Relaxed surfaces of PtRhGa (Pnma)

Miller indices refer to the conventional cell with roughly a = 5.5 Å, b = 4.0 Å, c = 7.8 Å. A slab's termination, or an adsorbate's site, needn't be the most stable one. Unless it was free, the lattice is the bulk crystal's, which may come from another functional.

A (013) slab (16 Ga, 16 Pt and 16 Rh atoms), relaxed in RPBE:
48
Lattice="5.4546 0 0 0 14.8164 0 0 0 21.4218" pbc="T T F"
Ga 1.603 1.872 7.257
Pt 2.523 6.844 7.305
Ga 1.124 9.28 7.257
Pt 0.204 14.252 7.305
Rh 1.024 4.448 7.378
Ga 3.872 4.595 7.354
Rh 1.704 11.856 7.378
Ga 4.31 12.004 7.354
Rh 4.472 2.038 7.532
Rh 3.71 9.447 7.532
Pt 5.232 7.04 7.564
Pt 2.95 14.448 7.564
Pt 2.566 3.231 9.349
Pt 0.162 10.64 9.349
Ga 1.022 5.805 9.515
Ga 1.705 13.213 9.515
Rh 0.922 0.833 9.579
Rh 1.805 8.241 9.579
Ga 3.786 0.949 9.713
Rh 3.616 5.895 9.733
Ga 4.396 8.357 9.713
Rh 4.566 13.303 9.733
Pt 5.277 3.51 9.755
Pt 2.905 10.918 9.755
Ga 1.059 2.275 11.709
Rh 1.838 4.737 11.689
Pt 0.177 7.122 11.667
Ga 1.669 9.684 11.709
Rh 0.889 12.146 11.689
Pt 2.55 14.531 11.667
Rh 3.65 2.391 11.843
Rh 4.532 9.799 11.843
Ga 4.432 4.827 11.907
Ga 3.75 12.235 11.907
Pt 2.889 7.401 12.072
Pt 5.293 14.809 12.072
Rh 1.744 1.186 13.89
Pt 0.222 3.592 13.858
Rh 0.983 8.594 13.89
Pt 2.505 11 13.858
Rh 4.431 6.184 14.044
Rh 3.751 13.592 14.044
Pt 2.931 3.788 14.117
Ga 1.583 6.037 14.068
Pt 5.251 11.197 14.117
Ga 1.144 13.445 14.068
Ga 4.331 1.352 14.165
Ga 3.851 8.761 14.165

A (013) slab with C added as an adsorbate (1 C, 16 Ga, 16 Pt and 16 Rh atoms), relaxed in RPBE with the first 24 atoms held:
49
Lattice="5.4546 0 0 0 14.8164 0 0 0 21.4218" pbc="T T F"
Ga 1.603 1.872 6.007
Ga 1.124 9.28 6.007
Rh 1.024 4.448 6.128
Ga 3.872 4.595 6.104
Pt 2.523 6.844 6.055
Rh 1.704 11.856 6.128
Ga 4.31 12.004 6.104
Pt 0.204 14.252 6.055
Rh 4.472 2.038 6.282
Pt 5.232 7.04 6.314
Rh 3.71 9.447 6.282
Pt 2.95 14.448 6.314
Pt 2.566 3.231 8.099
Pt 0.162 10.64 8.099
Rh 0.922 0.833 8.329
Ga 1.022 5.805 8.265
Rh 1.805 8.241 8.329
Ga 1.705 13.213 8.265
Ga 3.786 0.949 8.463
Pt 5.277 3.51 8.505
Rh 3.616 5.895 8.483
Ga 4.396 8.357 8.463
Pt 2.905 10.918 8.505
Rh 4.566 13.303 8.483
Rh 1.842 4.74 10.43
Pt 0.174 7.131 10.422
Ga 1.677 9.671 10.443
Pt 2.571 14.51 10.418
Ga 1.07 2.273 10.455
Rh 0.974 12.115 10.493
Rh 3.667 2.38 10.596
Rh 4.511 9.803 10.613
Ga 3.796 12.229 10.646
Ga 4.441 4.82 10.652
Pt 2.888 7.377 10.819
Pt 5.298 14.795 10.838
Rh 1.813 1.214 12.637
Pt 0.263 3.604 12.611
Rh 1.013 8.638 12.625
Ga 1.129 13.551 12.729
Ga 1.611 6.046 12.828
Rh 4.47 6.167 12.795
Pt 2.527 10.989 12.84
Ga 4.386 1.422 12.946
Pt 2.967 3.809 12.871
Ga 3.871 8.667 12.887
Rh 3.733 13.622 12.915
Pt 5.304 11.178 13.019
C 3.803 12.039 13.905

A (013) slab with C added as an adsorbate (1 C, 16 Ga, 16 Pt and 16 Rh atoms), relaxed in RPBE with the first 24 atoms held:
49
Lattice="5.4546 0 0 0 14.8164 0 0 0 21.4218" pbc="T T F"
Ga 1.603 1.872 6.007
Ga 1.124 9.28 6.007
Rh 1.024 4.448 6.128
Ga 3.872 4.595 6.104
Pt 2.523 6.844 6.055
Rh 1.704 11.856 6.128
Ga 4.31 12.004 6.104
Pt 0.204 14.252 6.055
Rh 4.472 2.038 6.282
Pt 5.232 7.04 6.314
Rh 3.71 9.447 6.282
Pt 2.95 14.448 6.314
Pt 2.566 3.231 8.099
Pt 0.162 10.64 8.099
Rh 0.922 0.833 8.329
Ga 1.022 5.805 8.265
Rh 1.805 8.241 8.329
Ga 1.705 13.213 8.265
Ga 3.786 0.949 8.463
Pt 5.277 3.51 8.505
Rh 3.616 5.895 8.483
Ga 4.396 8.357 8.463
Pt 2.905 10.918 8.505
Rh 4.566 13.303 8.483
Rh 1.77 4.722 10.445
Pt 0.156 7.123 10.409
Ga 1.649 9.674 10.441
Rh 0.885 12.142 10.441
Pt 2.545 14.546 10.42
Ga 1.093 2.255 10.463
Rh 3.69 2.415 10.628
Ga 4.409 4.836 10.646
Rh 4.502 9.782 10.591
Ga 3.734 12.222 10.648
Pt 2.866 7.375 10.825
Pt 5.299 14.78 10.823
Rh 0.91 8.612 12.62
Pt 2.462 10.947 12.61
Rh 1.636 1.12 12.795
Ga 4.204 1.155 12.839
Pt 5.422 3.449 12.839
Ga 1.55 6.139 12.795
Rh 4.431 6.129 12.79
Rh 3.66 13.522 12.805
Ga 3.798 8.719 12.915
Pt 5.193 11.166 12.875
Ga 1.073 13.34 12.872
Pt 2.744 3.866 13.017
C 1.475 2.664 13.838
